Relaxed surfaces of SnSb2Te4 (R3m)

Miller indices refer to the conventional cell with roughly a = 4.3 Å, c = 41.5 Å. A slab's termination, or an adsorbate's site, needn't be the most stable one. Unless it was free, the lattice is the bulk crystal's, which may come from another functional.

A (0001) slab (2 Sb, 1 Sn and 4 Te atoms), relaxed in r2SCAN+rVV10 with the first 3 atoms held:
7
Lattice="4.3225 0 0 -2.1613 3.7434 0 0 0 25.4844" pbc="T T F"
Te 2.161 1.248 11.049
Sb 0 0 12.768
Te 0 2.496 14.682
Te 0 0 7.137
Sn 0 2.496 8.709
Sb 2.161 1.248 16.675
Te 0 0 18.329

A (11-20) slab (10 Sb, 5 Sn and 20 Te atoms), relaxed in r2SCAN+rVV10:
35
Lattice="7.4868 0 0 2.4956 14.1312 0 0 0 22.9251" pbc="T T F"
Te 7.459 12.438 7.091
Te 2.588 1.835 7.159
Te 7.706 5.35 7.188
Te 2.323 8.728 7.185
Sn 4.737 10.162 7.174
Sb 9.786 14.001 7.153
Sb 5.315 3.927 7.284
Sb 3.672 0.065 9.086
Te 3.686 12.354 9.1
Te 6.319 1.819 9.201
Sb 1.483 3.736 9.195
Te 3.904 5.502 9.26
Te 6.093 8.649 9.299
Sn 8.556 10.218 9.276
Te 2.538 1.753 11.463
Sb 5.157 3.961 11.463
Te 7.595 5.432 11.463
Te 2.342 8.623 11.463
Sn 4.815 10.137 11.463
Te 7.592 12.325 11.463
Sb 9.874 13.979 11.463
Te 6.093 8.649 13.626
Sn 8.556 10.218 13.649
Te 6.319 1.819 13.724
Sb 1.483 3.736 13.73
Te 3.904 5.502 13.665
Sb 3.672 0.065 13.839
Te 3.686 12.354 13.825
Sb 5.315 3.927 15.641
Te 7.706 5.35 15.737
Te 2.323 8.728 15.74
Te 2.588 1.835 15.766
Sn 4.737 10.162 15.751
Te 7.459 12.438 15.834
Sb 9.786 14.001 15.772

A (0001) slab (2 Sb, 1 Sn and 4 Te atoms), relaxed in r2SCAN+rVV10 with the first 3 atoms held:
7
Lattice="4.3225 0 0 -2.1613 3.7434 0 0 0 26.0938" pbc="T T F"
Te 2.161 1.248 10.772
Sb 0 0 12.772
Te 0 2.496 14.435
Te 0 0 7.141
Sb 0 2.496 8.814
Te 2.161 1.248 17.51
Sn 0 0 19.113

A (1 0 -1 10) slab (8 Sb, 4 Sn and 16 Te atoms), relaxed in r2SCAN+rVV10 with the first 14 atoms held:
28
Lattice="4.3225 0 0 0 18.8519 0 0 0 24.5022" pbc="T T F"
Te 2.161 6.643 9.946
Sb 0 4.571 10.112
Te 2.161 2.246 10.5
Sb 0 18.838 10.831
Te 2.161 16.723 11.033
Sn 0 14.16 11.632
Te 2.161 12.141 11.75
Te 0 9.121 12.752
Sb 2.161 7.049 12.918
Te 0 4.724 13.306
Sb 2.161 2.463 13.637
Te 0 0.349 13.839
Sn 2.161 16.638 14.438
Te 0 14.619 14.556
Te 0 4.098 7.321
Sb 2.161 1.937 7.545
Te 0 18.621 7.88
Te 0 14.075 8.226
Sb 2.161 16.022 8.217
Te 0 9.619 8.887
Sn 2.161 11.5 8.923
Sb 0 9.759 15.578
Te 2.161 11.65 15.577
Te 2.161 7.252 16.05
Sb 0 5.178 16.18
Te 2.161 2.94 16.477
Sn 0 0.39 16.91
Te 2.161 17.233 17.245

A (10-17) slab (8 Sb, 4 Sn and 16 Te atoms), relaxed in r2SCAN+rVV10 with the first 14 atoms held:
28
Lattice="4.3225 0 0 -2.1613 16.6128 0 0 0 24.3102" pbc="T T F"
Te 2.161 0 10.324
Te 2.161 4.637 10.392
Sn 0 2.01 10.549
Sb 0 6.755 10.549
Te 2.161 9.039 10.605
Sb 0 11.396 10.615
Te 2.161 13.467 10.802
Te 0 1.968 13.508
Te 0 6.605 13.576
Sn 2.161 3.978 13.733
Sb 2.161 8.724 13.734
Te 0 11.007 13.789
Sb 2.161 13.364 13.799
Te 0 15.435 13.986
Te -0.004 2.474 7.205
Te 2.166 14.509 7.305
Sn 0.006 16.4 7.425
Sb 2.161 4.402 7.497
Te -0.003 7.001 7.617
Sb 2.157 9.232 7.674
Te -0.001 11.385 7.767
Te 2.161 4.072 16.621
Sn 0.001 6.117 16.611
Te 2.161 8.701 16.593
Sb -0.001 10.979 16.711
Sb -0.001 15.593 16.88
Te 2.162 13.023 16.958
Te 0 0.844 17.177

A (10-17) slab (8 Sb, 4 Sn and 16 Te atoms), relaxed in r2SCAN+rVV10 with the first 14 atoms held:
28
Lattice="4.3225 0 0 -2.1613 16.6128 0 0 0 24.3102" pbc="T T F"
Te 2.161 0 10.324
Te 2.161 4.637 10.392
Sn 0 2.01 10.549
Sb 0 6.755 10.549
Te 2.161 9.039 10.605
Sb 0 11.396 10.615
Te 2.161 13.467 10.802
Te 0 1.968 13.508
Te 0 6.605 13.576
Sn 2.161 3.978 13.733
Sb 2.161 8.724 13.734
Te 0 11.007 13.789
Sb 2.161 13.364 13.799
Te 0 15.435 13.986
Te -0.002 2.506 7.195
Te 2.162 14.577 7.2
Sn 0.001 16.442 7.424
Sb 2.161 4.436 7.495
Te 0 7.022 7.615
Sb 2.161 9.249 7.639
Te 0 11.399 7.764
Te 2.161 4.075 16.618
Sn 0 6.127 16.608
Te 2.161 8.706 16.616
Sb 0 10.968 16.712
Te 2.162 13.029 16.95
Sb 0 15.589 16.88
Te 0.001 0.847 17.162
